Relaxed structures from a DFT study of these cases:
- MoO2Br2 adsorbed on amorphous Si3N4 with 4.3 NH2 and 4.3 NH per nm²
- the reaction N-H* + MoO2Br2 → N-MoO2Br* + HBr on amorphous Si3N4 with 4.3 NH2 and 4.3 NH per nm²
- the reaction N-H* + MoO2Br2 → N-MoOBr2(OH)* on amorphous Si3N4 with 4.3 NH2 and 4.3 NH per nm²
- the reaction MoO2Br2 → MoO2Br2* (in which the surface's Si-N bond parts) on amorphous Si3N4 with 4.3 NH2 and 4.3 NH per nm²

They can include metastable forms and reference structures, such as a clean host or a free molecule. Learned potentials proposed many of the starting structures, and made any amorphous part.

A slab (Br2H28MoN46O2Si31), relaxed in r2SCAN+rVV10 with the first 39 atoms held:
110
Lattice="10.7284 0 0 0.5929 10.8538 0 0 0 27.5" pbc="T T F"
H 2.188 4.547 6
H 5.754 2.33 6.18
H 10.494 4.26 6.169
H 3.997 7.335 6.398
H 6.981 8.052 6.418
H 3.483 2.948 6.589
H 6.258 10.457 6.727
H 5.228 4.858 6.786
Si 1.007 4.578 6.898
H 1.956 8.568 7.009
H 10.335 1.802 7.178
N 3.734 6.919 7.282
Si 5.192 1.868 7.478
N 3.711 2.662 7.536
N 8.811 6.255 7.483
H 2.967 10.382 7.474
N 5.474 0.144 7.553
H 8.732 0.884 7.606
H 11.187 8.916 7.608
N 0.959 6.191 7.706
Si 7.428 7.49 7.714
N 8.138 0.096 7.828
Si 4.791 5.75 7.882
Si 2.231 7.385 7.867
N 10.335 8.554 8.019
N 1.193 3.546 8.276
Si 10.277 6.88 8.401
N 3.258 10.443 8.433
Si 10.619 2.415 8.501
N 6.178 6.616 8.522
Si 6.696 0.455 8.708
N 6.376 2.136 8.84
Si 2.89 3.427 8.774
Si 9.291 9.658 8.783
Si 8.696 4.95 8.914
N 7.897 8.588 8.904
N 9.094 3.269 8.985
N 3.942 4.813 9.137
N 2.371 7.853 9.543
Si 2.231 0.796 9.615
N 0.515 1.11 9.597
Si 3.475 9.265 9.626
Si 7.5 3.032 9.834
N 9.8 5.969 9.787
N 7.268 4.74 9.878
N 3.06 2.26 9.997
N 4.98 8.667 9.992
Si 6.642 8.919 10.03
Si 6.405 6.188 10.205
N 7.135 10.534 10.327
N 9.728 10.41 10.368
Si 3.894 5.115 10.82
N 3.347 10.545 10.815
Si 10.553 0.23 11.029
Si 1.962 7.098 11.11
N 6.989 7.581 11.085
N 4.988 6.299 11.222
N 2.275 5.382 11.272
N 7.813 2.472 11.446
Si 10.027 5.748 11.446
Si 8.419 10.332 11.508
Si 3.655 2.477 11.614
N 4.629 3.822 11.584
Si 4.724 7.958 11.602
N 11.095 7.089 11.746
N 10.54 4.143 11.836
N 3.042 8.032 12.109
N 0.861 9.702 12.145
N 4.778 1.292 12.16
Si 4.403 10.748 12.216
N 10.518 1.41 12.288
Si 9.455 2.804 12.279
N 8.83 8.847 12.335
Si 1.473 4.303 12.427
Si 6.475 1.794 12.523
H 5.071 4.04 12.473
N 8.686 6.014 12.478
Si 10.466 8.479 12.504
N 2.246 2.748 12.597
Si 7.833 7.476 12.552
N 5.258 9.306 12.573
N 7.402 0.406 12.879
Si 2.313 9.367 13.014
N 2.444 0.08 13.294
Si 1.312 1.444 13.257
H 8.632 5.369 13.259
H 5.73 9.149 13.456
H 7.965 10.743 13.748
N 6.194 2.891 13.802
N 9.025 3.225 13.91
N 1.579 5.01 13.977
N 6.961 7.562 14.034
O 10.507 8.082 14.136
H 6.944 3.444 14.188
H 1.266 5.949 14.167
H 5.425 2.734 14.435
H 9.839 3.568 14.411
H 6.464 6.743 14.356
H 8.632 2.468 14.459
N 2.115 8.788 14.664
H 1.524 4.419 14.793
H 7.473 7.977 14.805
N 0.801 1.769 14.861
H 10.613 1.437 15.126
H 2.962 8.957 15.2
H 1.453 1.509 15.589
Mo 0.518 8.591 15.741
Br 9.133 9.932 16.126
O 0.563 7.185 16.644
Br 1.618 10.059 17.442

A slab (Br2H28MoN46O2Si31), relaxed in r2SCAN+rVV10 with the first 39 atoms held:
110
Lattice="10.7284 0 0 0.5929 10.8538 0 0 0 27.5" pbc="T T F"
H 2.188 4.547 6
H 5.754 2.33 6.18
H 10.494 4.26 6.169
H 3.997 7.335 6.398
H 6.981 8.052 6.418
H 3.483 2.948 6.589
H 6.258 10.457 6.727
H 5.228 4.858 6.786
Si 1.007 4.578 6.898
H 1.956 8.568 7.009
H 10.335 1.802 7.178
N 3.734 6.919 7.282
Si 5.192 1.868 7.478
N 3.711 2.662 7.536
N 8.811 6.255 7.483
H 2.967 10.382 7.474
N 5.474 0.144 7.553
H 8.732 0.884 7.606
H 11.187 8.916 7.608
N 0.959 6.191 7.706
Si 7.428 7.49 7.714
N 8.138 0.096 7.828
Si 4.791 5.75 7.882
Si 2.231 7.385 7.867
N 10.335 8.554 8.019
N 1.193 3.546 8.276
Si 10.277 6.88 8.401
N 3.258 10.443 8.433
Si 10.619 2.415 8.501
N 6.178 6.616 8.522
Si 6.696 0.455 8.708
N 6.376 2.136 8.84
Si 2.89 3.427 8.774
Si 9.291 9.658 8.783
Si 8.696 4.95 8.914
N 7.897 8.588 8.904
N 9.094 3.269 8.985
N 3.942 4.813 9.137
N 2.371 7.853 9.543
Si 2.261 0.793 9.615
N 0.541 1.143 9.568
Si 3.484 9.264 9.632
Si 7.496 3.027 9.841
N 9.807 5.955 9.79
N 7.275 4.743 9.895
N 3.102 2.247 9.97
N 4.977 8.631 10.004
Si 6.638 8.92 10.041
Si 6.425 6.204 10.22
N 7.103 10.532 10.343
N 9.646 10.52 10.317
Si 3.925 5.101 10.818
N 3.415 10.558 10.815
Si 10.525 0.264 10.903
Si 1.951 7.083 11.101
N 7.03 7.597 11.105
N 2.293 5.35 11.265
N 5.008 6.29 11.25
N 7.788 2.448 11.452
Si 10.015 5.76 11.458
Si 8.422 10.345 11.514
Si 3.67 2.44 11.59
N 4.629 3.796 11.593
Si 4.698 7.951 11.622
N 0.962 9.676 11.617
N 11.1 7.056 11.768
N 10.499 4.129 11.878
N 4.739 1.266 12.225
N 3.026 7.987 12.155
N 10.479 1.355 12.277
Si 9.41 2.751 12.299
Si 1.446 4.221 12.303
Si 4.368 10.713 12.273
Si 10.628 8.581 12.441
N 8.952 8.869 12.377
N 2.195 2.685 12.472
H 5.102 3.995 12.471
N 8.706 6.035 12.518
Si 6.443 1.779 12.56
Si 7.903 7.525 12.561
N 5.245 9.283 12.6
N 7.382 0.394 12.902
Si 2.132 9.371 12.857
Si 1.28 1.415 13.213
H 8.538 5.339 13.233
N 2.925 10.848 13.327
H 5.74 9.12 13.472
H 7.874 10.69 13.738
N 6.159 2.87 13.828
N 8.979 3.126 13.912
H 2.278 5.698 13.907
N 0.852 8.814 13.885
N 1.572 4.961 13.957
N 7.028 7.652 14.049
H 6.878 3.462 14.207
H 0.713 5.44 14.229
H 6.406 6.892 14.299
H 5.299 2.839 14.361
H 8.516 2.428 14.478
H 9.547 3.728 14.501
H 0.928 8.191 14.675
N 0.929 1.931 14.863
H 7.603 7.864 14.855
O 3.461 3.158 15.033
H 10.669 2.025 15.068
H 1.307 1.251 15.519
Mo 2.189 3.911 15.875
Br 10.412 4.746 16.424
O 2.853 5.362 16.406
Br 2.096 2.54 17.904

A slab (Br2H28MoN46O2Si31), relaxed in r2SCAN+rVV10 with the first 39 atoms held:
110
Lattice="10.7284 0 0 0.5929 10.8538 0 0 0 27.5" pbc="T T F"
H 2.188 4.547 6
H 5.754 2.33 6.18
H 10.494 4.26 6.169
H 3.997 7.335 6.398
H 6.981 8.052 6.418
H 3.483 2.948 6.589
H 6.258 10.457 6.727
H 5.228 4.858 6.786
Si 1.007 4.578 6.898
H 1.956 8.568 7.009
H 10.335 1.802 7.178
N 3.734 6.919 7.282
Si 5.192 1.868 7.478
N 3.711 2.662 7.536
N 8.811 6.255 7.483
H 2.967 10.382 7.474
N 5.474 0.144 7.553
H 8.732 0.884 7.606
H 11.187 8.916 7.608
N 0.959 6.191 7.706
Si 7.428 7.49 7.714
N 8.138 0.096 7.828
Si 4.791 5.75 7.882
Si 2.231 7.385 7.867
N 10.335 8.554 8.019
N 1.193 3.546 8.276
Si 10.277 6.88 8.401
N 3.258 10.443 8.433
Si 10.619 2.415 8.501
N 6.178 6.616 8.522
Si 6.696 0.455 8.708
N 6.376 2.136 8.84
Si 2.89 3.427 8.774
Si 9.291 9.658 8.783
Si 8.696 4.95 8.914
N 7.897 8.588 8.904
N 9.094 3.269 8.985
N 3.942 4.813 9.137
N 2.371 7.853 9.543
Si 2.259 0.794 9.616
N 0.538 1.14 9.563
Si 3.487 9.264 9.632
Si 7.493 3.031 9.842
N 9.809 5.956 9.79
N 7.276 4.744 9.892
N 3.079 2.26 9.992
N 4.98 8.632 10.003
Si 6.639 8.918 10.043
Si 6.426 6.206 10.214
N 7.102 10.531 10.343
N 9.642 10.521 10.317
Si 3.934 5.099 10.82
N 3.421 10.561 10.808
Si 10.523 0.265 10.9
Si 1.962 7.087 11.104
N 7.04 7.59 11.1
N 5.01 6.295 11.224
N 2.309 5.356 11.29
N 7.784 2.467 11.465
Si 10.027 5.755 11.457
Si 8.42 10.333 11.513
Si 3.674 2.446 11.607
N 4.654 3.791 11.586
Si 4.697 7.947 11.622
N 0.959 9.676 11.607
N 11.112 7.051 11.778
N 10.526 4.122 11.862
N 3.027 8.006 12.14
N 4.741 1.263 12.231
N 10.488 1.36 12.27
Si 9.415 2.758 12.295
Si 1.467 4.233 12.322
Si 4.372 10.707 12.267
Si 10.629 8.582 12.438
N 8.952 8.858 12.378
H 5.06 4.043 12.482
N 8.726 6.027 12.526
Si 6.444 1.775 12.557
N 2.233 2.709 12.558
Si 7.902 7.507 12.561
N 5.255 9.28 12.593
Si 2.135 9.377 12.847
N 7.381 0.387 12.895
Si 1.275 1.415 13.228
H 8.573 5.316 13.235
N 2.933 10.845 13.313
H 5.753 9.122 13.464
H 7.879 10.688 13.734
N 6.17 2.821 13.873
N 8.979 3.185 13.917
H 1.135 5.961 13.886
N 0.852 8.829 13.879
N 1.503 5.011 13.979
O 4.216 5.735 14
N 6.996 7.621 14.03
H 6.798 3.542 14.186
H 6.275 6.926 14.199
H 8.387 2.504 14.38
H 5.301 2.777 14.384
H 9.824 3.236 14.48
H 0.841 4.517 14.579
H 0.933 8.236 14.693
N 0.806 1.936 14.809
H 7.549 7.719 14.872
H 0.132 1.328 15.261
O 3.383 3.462 15.341
Mo 3.324 5.153 15.313
H 1.605 2.04 15.425
Br 1.6 6.458 16.623
Br 4.943 5.69 17.088

A slab (Br2H28MoN46O2Si31), relaxed in r2SCAN+rVV10 with the first 39 atoms held:
110
Lattice="10.7284 0 0 0.5929 10.8538 0 0 0 27.5" pbc="T T F"
H 2.188 4.547 6
H 5.754 2.33 6.18
H 10.494 4.26 6.169
H 3.997 7.335 6.398
H 6.981 8.052 6.418
H 3.483 2.948 6.589
H 6.258 10.457 6.727
H 5.228 4.858 6.786
Si 1.007 4.578 6.898
H 1.956 8.568 7.009
H 10.335 1.802 7.178
N 3.734 6.919 7.282
Si 5.192 1.868 7.478
N 3.711 2.662 7.536
N 8.811 6.255 7.483
H 2.967 10.382 7.474
N 5.474 0.144 7.553
H 8.732 0.884 7.606
H 11.187 8.916 7.608
N 0.959 6.191 7.706
Si 7.428 7.49 7.714
N 8.138 0.096 7.828
Si 4.791 5.75 7.882
Si 2.231 7.385 7.867
N 10.335 8.554 8.019
N 1.193 3.546 8.276
Si 10.277 6.88 8.401
N 3.258 10.443 8.433
Si 10.619 2.415 8.501
N 6.178 6.616 8.522
Si 6.696 0.455 8.708
N 6.376 2.136 8.84
Si 2.89 3.427 8.774
Si 9.291 9.658 8.783
Si 8.696 4.95 8.914
N 7.897 8.588 8.904
N 9.094 3.269 8.985
N 3.942 4.813 9.137
N 2.371 7.853 9.543
Si 2.231 0.795 9.615
N 0.517 1.11 9.597
Si 3.475 9.264 9.625
Si 7.499 3.032 9.832
N 9.798 5.973 9.786
N 7.269 4.74 9.879
N 3.062 2.258 9.997
N 4.982 8.669 9.988
Si 6.642 8.922 10.029
Si 6.404 6.188 10.206
N 7.136 10.536 10.327
N 9.727 10.418 10.364
Si 3.895 5.114 10.819
N 3.347 10.543 10.817
Si 10.553 0.226 11.027
Si 1.961 7.098 11.114
N 6.976 7.587 11.092
N 4.987 6.297 11.22
N 2.277 5.38 11.275
N 7.812 2.47 11.445
Si 10.023 5.754 11.445
Si 8.423 10.33 11.507
Si 3.658 2.479 11.612
N 4.633 3.821 11.582
Si 4.736 7.958 11.598
N 10.532 4.142 11.824
N 11.098 7.085 11.757
N 3.051 8.028 12.106
N 0.863 9.697 12.142
N 4.78 1.294 12.162
Si 4.408 10.751 12.218
N 10.519 1.411 12.284
Si 9.452 2.802 12.271
N 8.837 8.847 12.325
Si 1.462 4.3 12.415
Si 6.477 1.792 12.523
H 5.078 4.039 12.469
N 8.679 6.016 12.472
Si 10.469 8.473 12.534
N 2.248 2.754 12.594
Si 7.834 7.484 12.552
N 5.261 9.31 12.572
N 7.409 0.407 12.883
Si 2.334 9.375 12.981
Si 1.313 1.448 13.25
N 2.44 0.084 13.292
H 8.621 5.37 13.253
H 5.696 9.145 13.473
H 7.934 10.723 13.737
N 6.197 2.893 13.8
N 9.028 3.22 13.907
N 1.528 4.991 13.985
N 6.971 7.579 14.039
H 6.951 3.443 14.183
H 1.056 5.862 14.183
O 10.482 8.058 14.153
H 5.438 2.725 14.441
H 9.848 3.555 14.402
H 6.436 6.78 14.352
H 8.639 2.457 14.45
O 2.124 8.792 14.533
H 1.457 4.341 14.756
H 7.505 7.959 14.813
N 0.808 1.777 14.86
H 10.615 1.45 15.118
H 1.456 1.461 15.572
Mo 0.68 8.6 15.682
Br 9.277 9.813 16.279
N 0.758 7.164 16.591
H 1.05 6.308 17.044
Br 1.849 10.104 17.307

A slab (H28N46Si31), relaxed in r2SCAN+rVV10 with the first 39 atoms held:
105
Lattice="10.7284 0 0 0.5929 10.8538 0 0 0 27.5" pbc="T T F"
H 2.188 4.547 6
H 5.754 2.33 6.18
H 10.494 4.261 6.169
H 3.997 7.335 6.398
H 6.981 8.052 6.417
H 3.483 2.948 6.589
H 6.258 10.457 6.727
H 5.228 4.859 6.786
Si 1.007 4.577 6.898
H 1.956 8.568 7.009
H 10.335 1.802 7.178
N 3.734 6.919 7.282
Si 5.192 1.868 7.478
N 3.711 2.662 7.536
N 8.811 6.255 7.483
H 2.967 10.382 7.474
N 5.474 0.144 7.553
H 8.732 0.884 7.605
H 11.187 8.916 7.608
N 0.959 6.191 7.706
Si 7.428 7.49 7.714
N 8.138 0.096 7.828
Si 4.791 5.75 7.882
Si 2.231 7.385 7.867
N 10.335 8.554 8.019
N 1.193 3.546 8.275
Si 10.277 6.88 8.401
N 3.258 10.443 8.433
Si 10.619 2.415 8.501
N 6.178 6.616 8.522
Si 6.697 0.455 8.707
N 6.376 2.136 8.839
Si 2.889 3.427 8.774
Si 9.291 9.658 8.783
Si 8.696 4.95 8.914
N 7.897 8.588 8.904
N 9.094 3.269 8.985
N 3.942 4.813 9.137
N 2.371 7.853 9.543
Si 2.26 0.794 9.616
N 0.538 1.137 9.561
Si 3.484 9.261 9.629
Si 7.496 3.029 9.838
N 9.804 5.959 9.787
N 7.274 4.741 9.892
N 3.077 2.26 9.996
N 4.979 8.626 9.999
Si 6.638 8.917 10.039
Si 6.423 6.199 10.216
N 7.101 10.531 10.343
N 9.644 10.519 10.316
Si 3.916 5.099 10.822
N 3.424 10.559 10.808
Si 10.523 0.267 10.898
Si 1.962 7.071 11.101
N 7.036 7.589 11.097
N 5.012 6.284 11.249
N 2.291 5.348 11.267
N 7.787 2.459 11.458
Si 10.041 5.742 11.451
Si 8.423 10.338 11.51
Si 3.652 2.448 11.62
N 4.631 3.793 11.596
Si 4.699 7.945 11.615
N 0.963 9.682 11.611
N 10.532 4.113 11.834
N 11.108 7.057 11.758
N 3.032 7.995 12.142
N 4.74 1.269 12.237
N 10.479 1.355 12.27
Si 9.434 2.774 12.274
Si 4.376 10.706 12.263
Si 1.471 4.264 12.398
Si 10.634 8.577 12.422
N 8.956 8.863 12.376
Si 6.447 1.774 12.542
H 5.078 4.031 12.474
N 8.729 6.024 12.514
Si 7.917 7.507 12.541
N 2.224 2.694 12.58
N 5.261 9.278 12.587
Si 2.142 9.368 12.839
N 7.384 0.39 12.898
Si 1.268 1.4 13.224
H 8.577 5.318 13.226
N 2.942 10.832 13.317
H 5.766 9.12 13.452
H 7.847 10.671 13.72
N 6.193 2.846 13.848
N 9 3.2 13.907
N 0.856 8.816 13.876
N 1.623 4.985 13.953
N 7.025 7.629 14.03
H 1.331 5.947 14.053
H 6.9 3.474 14.194
H 6.368 6.884 14.228
H 8.558 2.439 14.411
H 5.341 2.815 14.381
H 9.847 3.426 14.42
H 0.957 8.153 14.63
N 0.779 1.84 14.828
H 1.352 4.429 14.752
H 7.611 7.761 14.845
H 10.73 1.291 15.174
H 1.535 1.754 15.497

A slab (BrH27MoN46O2Si31), relaxed in r2SCAN+rVV10 with the first 39 atoms held:
108
Lattice="10.7284 0 0 0.5929 10.8538 0 0 0 27.5" pbc="T T F"
H 2.188 4.547 6
H 5.754 2.33 6.18
H 10.494 4.261 6.169
H 3.997 7.335 6.398
H 6.981 8.052 6.417
H 3.483 2.948 6.589
H 6.258 10.457 6.727
H 5.228 4.859 6.786
Si 1.007 4.577 6.898
H 1.956 8.568 7.009
H 10.335 1.802 7.178
N 3.734 6.919 7.282
Si 5.192 1.868 7.478
N 3.711 2.662 7.536
N 8.811 6.255 7.483
H 2.967 10.382 7.474
N 5.474 0.144 7.553
H 8.732 0.884 7.605
H 11.187 8.916 7.608
N 0.959 6.191 7.706
Si 7.428 7.49 7.714
N 8.138 0.096 7.828
Si 4.791 5.75 7.882
Si 2.231 7.385 7.867
N 10.335 8.554 8.019
N 1.193 3.546 8.275
Si 10.277 6.88 8.401
N 3.258 10.443 8.433
Si 10.619 2.415 8.501
N 6.178 6.616 8.522
Si 6.697 0.455 8.707
N 6.376 2.136 8.839
Si 2.889 3.427 8.774
Si 9.291 9.658 8.783
Si 8.696 4.95 8.914
N 7.897 8.588 8.904
N 9.094 3.269 8.985
N 3.942 4.813 9.137
N 2.371 7.853 9.543
Si 2.26 0.792 9.616
N 0.54 1.144 9.566
Si 3.486 9.262 9.631
Si 7.494 3.032 9.841
N 9.809 5.951 9.788
N 7.274 4.743 9.889
N 3.084 2.257 9.988
N 4.978 8.63 10.004
Si 6.637 8.918 10.04
Si 6.426 6.204 10.215
N 7.1 10.531 10.341
N 9.642 10.525 10.316
Si 3.935 5.096 10.819
N 3.422 10.559 10.809
Si 10.522 0.272 10.901
Si 1.962 7.085 11.107
N 7.035 7.591 11.098
N 5.011 6.291 11.233
N 2.316 5.356 11.299
N 7.783 2.472 11.467
Si 10.032 5.759 11.456
Si 8.419 10.333 11.51
Si 3.677 2.443 11.601
N 4.662 3.786 11.582
Si 4.7 7.946 11.623
N 0.963 9.687 11.606
N 11.106 7.065 11.745
N 10.53 4.127 11.868
N 4.74 1.26 12.233
N 3.029 7.997 12.155
N 10.486 1.367 12.275
Si 9.415 2.768 12.299
Si 1.464 4.25 12.34
Si 4.369 10.704 12.268
Si 10.628 8.583 12.419
N 8.95 8.86 12.369
H 5.049 4.057 12.48
N 8.718 6.023 12.511
Si 6.445 1.771 12.553
N 2.24 2.706 12.552
Si 7.906 7.507 12.553
N 5.255 9.279 12.594
N 7.381 0.386 12.891
Si 2.128 9.374 12.851
Si 1.279 1.417 13.222
H 8.605 5.333 13.247
N 2.93 10.843 13.317
H 5.754 9.118 13.464
H 7.891 10.692 13.735
N 6.192 2.791 13.899
N 8.976 3.204 13.917
N 0.836 8.823 13.871
N 1.536 4.924 14.002
N 7.003 7.616 14.026
H 6.751 3.602 14.109
O 4.457 5.466 14.15
H 6.315 6.89 14.2
H 5.291 2.81 14.349
H 8.354 2.553 14.384
H 9.814 3.255 14.487
H 0.927 4.333 14.582
H 0.937 8.142 14.608
N 0.825 1.951 14.81
H 7.562 7.743 14.86
Mo 3.047 5.34 15.091
H 0.145 1.353 15.265
H 1.623 2.041 15.432
O 3.205 4.047 16.173
Br 2.773 7.363 16.406

A slab (BrH27MoN46O2Si31), relaxed in r2SCAN+rVV10 with the first 39 atoms held:
108
Lattice="10.7284 0 0 0.5929 10.8538 0 0 0 27.5" pbc="T T F"
H 2.188 4.547 6
H 5.754 2.33 6.18
H 10.494 4.26 6.169
H 3.997 7.335 6.398
H 6.981 8.052 6.418
H 3.483 2.948 6.589
H 6.258 10.457 6.727
H 5.228 4.858 6.786
Si 1.007 4.578 6.898
H 1.956 8.568 7.009
H 10.335 1.802 7.178
N 3.734 6.919 7.282
Si 5.192 1.868 7.478
N 3.711 2.662 7.536
N 8.811 6.255 7.483
H 2.967 10.382 7.474
N 5.474 0.144 7.553
H 8.732 0.884 7.606
H 11.187 8.916 7.608
N 0.959 6.191 7.706
Si 7.428 7.49 7.714
N 8.138 0.096 7.828
Si 4.791 5.75 7.882
Si 2.231 7.385 7.867
N 10.335 8.554 8.019
N 1.193 3.546 8.275
Si 10.277 6.88 8.401
N 3.258 10.443 8.433
Si 10.619 2.415 8.501
N 6.178 6.616 8.522
Si 6.696 0.455 8.708
N 6.376 2.136 8.839
Si 2.89 3.427 8.774
Si 9.291 9.658 8.783
Si 8.696 4.95 8.914
N 7.897 8.588 8.904
N 9.094 3.269 8.985
N 3.942 4.813 9.137
N 2.371 7.853 9.543
Si 2.262 0.793 9.615
N 0.541 1.143 9.572
Si 3.485 9.262 9.631
Si 7.495 3.029 9.843
N 9.8 5.966 9.786
N 7.275 4.742 9.894
N 3.1 2.249 9.975
N 4.979 8.628 10.002
Si 6.639 8.918 10.041
Si 6.424 6.202 10.218
N 7.104 10.531 10.345
N 9.645 10.519 10.319
Si 3.924 5.096 10.823
N 3.421 10.559 10.812
Si 10.524 0.263 10.905
Si 1.959 7.074 11.102
N 7.034 7.592 11.102
N 5.01 6.286 11.248
N 2.293 5.343 11.27
Si 10.024 5.751 11.446
N 7.787 2.46 11.465
Si 8.423 10.337 11.515
Si 3.674 2.438 11.594
N 4.638 3.792 11.593
Si 4.7 7.946 11.619
N 0.961 9.677 11.622
N 10.506 4.107 11.797
N 11.108 7.048 11.77
N 3.031 7.99 12.145
N 4.745 1.264 12.232
N 10.477 1.355 12.284
Si 9.422 2.766 12.281
Si 1.439 4.214 12.313
Si 4.377 10.707 12.268
Si 10.633 8.573 12.44
N 8.957 8.86 12.379
N 2.211 2.679 12.496
H 5.088 4.003 12.48
N 8.721 6.026 12.514
Si 6.448 1.776 12.565
Si 7.91 7.512 12.554
N 5.256 9.278 12.592
N 7.388 0.389 12.902
Si 2.141 9.362 12.852
Si 1.286 1.399 13.208
H 8.547 5.314 13.214
N 2.938 10.833 13.323
H 5.752 9.116 13.463
H 7.885 10.687 13.74
N 6.179 2.86 13.848
N 9.036 3.235 13.906
N 1.435 4.865 13.943
N 0.861 8.803 13.884
H 1.296 5.875 13.962
N 7.027 7.639 14.039
H 6.892 3.478 14.198
H 6.38 6.897 14.277
H 5.355 2.793 14.432
H 9.787 3.713 14.39
H 8.609 2.553 14.519
H 0.953 8.182 14.675
N 0.953 1.904 14.851
H 7.594 7.842 14.852
H 10.713 1.85 15.141
H 1.491 1.337 15.499
O 3.441 3.12 15.454
Mo 2.117 4.178 15.619
O 2.722 5.612 16.272
Br 0.424 3.74 17.374

A slab (H28N46Si31), relaxed in r2SCAN+rVV10 with the first 39 atoms held:
105
Lattice="10.7284 0 0 0.5929 10.8538 0 0 0 27.5" pbc="T T F"
H 2.188 4.547 6
H 5.754 2.33 6.18
H 10.494 4.26 6.169
H 3.997 7.335 6.398
H 6.981 8.052 6.418
H 3.483 2.948 6.589
H 6.258 10.457 6.727
H 5.228 4.858 6.786
Si 1.007 4.578 6.898
H 1.956 8.568 7.009
H 10.335 1.802 7.178
N 3.734 6.919 7.282
Si 5.192 1.868 7.478
N 3.711 2.662 7.536
N 8.811 6.255 7.483
H 2.967 10.382 7.474
N 5.474 0.144 7.553
H 8.732 0.884 7.606
H 11.187 8.916 7.608
N 0.959 6.191 7.706
Si 7.428 7.49 7.714
N 8.138 0.096 7.828
Si 4.791 5.75 7.882
Si 2.231 7.385 7.867
N 10.335 8.554 8.019
N 1.193 3.546 8.276
Si 10.277 6.88 8.401
N 3.258 10.443 8.433
Si 10.619 2.415 8.501
N 6.178 6.616 8.522
Si 6.696 0.455 8.708
N 6.376 2.136 8.84
Si 2.89 3.427 8.774
Si 9.291 9.658 8.783
Si 8.696 4.95 8.914
N 7.897 8.588 8.904
N 9.094 3.269 8.985
N 3.942 4.813 9.137
N 2.371 7.853 9.543
Si 2.261 0.795 9.615
N 0.538 1.137 9.561
Si 3.485 9.261 9.629
Si 7.496 3.029 9.838
N 9.803 5.959 9.787
N 7.274 4.74 9.892
N 3.077 2.261 9.996
N 4.979 8.625 9.999
Si 6.638 8.916 10.039
Si 6.424 6.199 10.215
N 7.101 10.53 10.344
N 9.643 10.519 10.316
Si 3.916 5.099 10.822
N 3.425 10.559 10.807
Si 10.523 0.268 10.897
Si 1.962 7.07 11.101
N 7.038 7.588 11.097
N 5.012 6.284 11.249
N 2.291 5.348 11.266
Si 10.041 5.742 11.45
N 7.787 2.46 11.458
Si 8.423 10.338 11.51
Si 3.652 2.447 11.621
N 4.63 3.793 11.596
Si 4.698 7.945 11.615
N 0.963 9.683 11.612
N 10.531 4.113 11.831
N 11.108 7.057 11.758
N 3.032 7.994 12.142
N 4.74 1.269 12.238
N 10.478 1.356 12.268
Si 9.434 2.775 12.274
Si 4.377 10.706 12.261
Si 1.469 4.262 12.397
Si 10.635 8.577 12.423
N 8.957 8.864 12.376
Si 6.447 1.775 12.542
H 5.078 4.029 12.475
N 8.73 6.024 12.514
Si 7.919 7.507 12.541
N 2.222 2.693 12.58
N 5.263 9.277 12.585
Si 2.143 9.367 12.839
N 7.384 0.391 12.898
Si 1.268 1.396 13.224
H 8.584 5.321 13.23
N 2.944 10.831 13.316
H 5.763 9.12 13.453
H 7.845 10.671 13.719
N 6.192 2.848 13.848
N 9.002 3.203 13.906
N 0.858 8.814 13.877
N 1.617 4.975 13.956
N 7.029 7.632 14.032
H 1.298 5.926 14.07
H 6.892 3.487 14.187
H 6.371 6.889 14.234
H 8.548 2.45 14.413
H 5.34 2.816 14.381
H 9.846 3.43 14.423
H 0.965 8.145 14.625
H 1.361 4.4 14.747
N 0.777 1.82 14.832
H 7.618 7.765 14.844
H 10.709 1.282 15.153
H 1.523 1.689 15.505
